Relaxed surfaces of TiZnN2 (Pna21)

Miller indices refer to the conventional cell with roughly a = 5.7 Å, b = 6.5 Å, c = 5.2 Å. A slab's termination, or an adsorbate's site, needn't be the most stable one. Unless it was free, the lattice is the bulk crystal's, which may come from another functional.

A (210) slab (64 N, 32 Ti and 32 Zn atoms), relaxed in r2SCAN:
128
Lattice="5.1886 0 0 0 28.4432 0 0 0 25.2885" pbc="T T F"
Ti 2.536 25.746 7.481
N 4.391 25.9 7.466
N 1.807 27.449 7.622
Ti 5.119 27.581 7.731
Ti 2.56 17.122 7.899
N 4.383 17.055 7.922
N 4.479 2.56 8.114
Ti 2.59 2.7 8.087
N 2.036 4.382 8.32
N 1.972 18.838 8.255
Zn 0.038 18.708 8.467
Zn 0.097 4.333 8.564
N 4.714 8.267 8.703
N 4.621 22.705 8.706
Zn 2.833 8.538 8.911
N 2.123 10.322 8.906
Zn 5.141 24.554 8.911
N 2.007 24.683 8.887
Zn 0.25 10.008 9.049
Zn 2.744 22.795 8.974
N 4.629 14.147 9.217
N 1.905 15.967 9.225
Ti 5.114 15.858 9.327
N 4.623 28.196 9.381
N 1.911 1.657 9.5
Zn 2.735 14.185 9.47
Zn 2.562 28.21 9.451
Ti 5.175 1.616 9.636
Ti 2.622 5.367 9.935
Ti 2.559 19.692 9.859
N 4.47 19.774 9.914
N 4.531 5.394 9.965
N 2 7.127 10.093
Ti 0.034 7.25 10.095
N 1.899 21.482 10.107
Ti 5.149 21.6 10.068
Ti 2.634 11.045 10.478
N 4.579 10.986 10.62
Zn 0.028 12.881 10.595
Ti 2.567 25.308 10.7
N 2.04 12.923 10.784
N 4.474 25.255 10.754
N 2.018 27.094 11.002
N 4.611 16.609 11.106
Zn 2.571 16.703 11.079
Zn 5.175 27.114 11.052
N 4.627 2.339 11.277
Zn 2.589 2.462 11.375
Zn 5.158 18.532 11.408
N 2.018 18.643 11.393
N 2.065 4.374 11.488
Zn 0.029 4.336 11.582
N 4.686 8.078 11.807
N 4.614 22.331 11.828
Zn 2.64 8.014 11.884
Zn 2.578 22.249 11.921
N 1.954 9.941 11.969
Ti 0.035 9.891 12.056
N 1.896 24.179 12.061
Ti 5.146 24.121 12.167
Ti 2.582 13.652 12.438
N 4.497 13.755 12.483
N 1.904 15.457 12.555
Ti 5.161 15.526 12.571
Ti 2.566 27.893 12.718
N 4.498 27.962 12.733
N 1.903 1.221 12.806
Ti 5.176 1.324 12.85
Ti 2.551 19.298 13.121
Ti 2.63 5.085 13.232
N 4.49 19.24 13.228
N 4.548 5.035 13.32
Zn 0.045 6.962 13.404
Zn 5.172 21.171 13.367
N 2.092 6.898 13.482
N 2.02 21.088 13.461
Zn 2.624 10.64 13.706
N 4.659 10.602 13.8
Zn 5.184 12.514 13.914
N 4.612 24.776 13.896
Zn 2.564 24.888 13.881
N 2.033 12.637 14.012
Zn 2.581 16.306 14.236
Zn 5.165 26.716 14.21
N 2.017 26.81 14.182
N 4.612 16.325 14.286
N 4.634 2.053 14.504
N 1.88 18.164 14.534
Ti 5.161 18.111 14.589
Zn 2.622 2.095 14.693
N 1.985 3.99 14.668
Ti 0.04 3.931 14.81
Ti 2.628 7.726 15.194
N 4.594 7.849 15.195
Ti 2.554 21.82 15.221
N 4.494 21.937 15.181
N 1.937 9.582 15.324
Ti 0.028 9.609 15.353
N 1.875 23.645 15.374
Ti 5.153 23.727 15.429
Ti 2.581 13.36 15.652
Zn 0.14 0.791 15.818
N 4.505 13.319 15.788
Zn 5.156 15.209 15.837
N 2.028 15.223 15.908
Ti 2.52 27.561 15.961
N 2.035 0.829 16.071
N 4.499 27.452 16.063
Zn 2.844 4.968 16.239
Zn 0.15 20.624 16.315
N 4.717 4.654 16.382
Zn 0.239 6.438 16.378
N 4.602 18.736 16.402
Zn 2.546 18.865 16.378
N 2.119 6.709 16.586
N 2.027 20.715 16.583
Zn 2.691 10.643 16.724
Zn 2.632 24.712 16.822
N 4.631 10.594 16.968
N 4.566 24.581 17.034
Ti 5.184 12.276 17.202
N 1.885 12.416 17.174
Ti 5.154 26.297 17.39
N 1.789 26.365 17.367
Ti 2.524 15.839 17.557
N 4.401 15.97 17.666
N 1.797 17.519 17.822
Ti 5.13 17.673 17.807
